Relaxed crystal structures

BaInO2F (P4/mmm), relaxed in r2SCAN:
{"group": "P4/mmm", "cell": {"a": 4.216, "c": 4.316}, "sites": [["Ba", "1d", 0.5, 0.5, 0.5], ["In", "1a", 0, 0, 0], ["O", "2f", 0, 0.5, 0], ["F", "1b", 0, 0, 0.5]]}

InOF (P42/m), relaxed in r2SCAN:
{"group": "P4_2/m", "cell": {"a": 6.914, "c": 3.366}, "sites": [["In", "4j", 0.2463, 0.2218, 0], ["O", "4j", 0.9507, 0.2712, 0], ["F", "4j", 0.5591, 0.273, 0]]}

InOF (Pbcm), relaxed in r2SCAN:
{"group": "Pbcm", "cell": {"a": 5.035, "b": 5.412, "c": 5.533}, "sites": [["In", "4d", 0.1862, 0.0223, 0.25], ["O", "4c", 0.9648, 0.25, 0], ["F", "4d", 0.433, 0.364, 0.25]]}

InOF (Cmmm), relaxed in r2SCAN:
{"group": "Cmmm", "cell": {"a": 6.645, "b": 7.402, "c": 3.334}, "sites": [["In", "2a", 0, 0, 0], ["In", "2c", 0.5, 0, 0.5], ["O", "4g", 0.302, 0, 0], ["F", "4j", 0, 0.1946, 0.5]]}

BaInO2F (Pmma), relaxed in r2SCAN:
{"group": "Pmma", "cell": {"a": 6.128, "b": 4.083, "c": 6.136}, "sites": [["Ba", "2f", 0.25, 0.5, 0.7528], ["In", "2e", 0.25, 0, 0.2714], ["O", "2c", 0, 0, 0.5], ["O", "2f", 0.25, 0.5, 0.1988], ["F", "2a", 0, 0, 0]]}

InOF (F-43m), relaxed in r2SCAN:
{"group": "F-43m", "cell": {"a": 5.204}, "sites": [["In", "4a", 0, 0, 0], ["O", "4c", 0.25, 0.25, 0.25], ["F", "4d", 0.75, 0.75, 0.75]]}
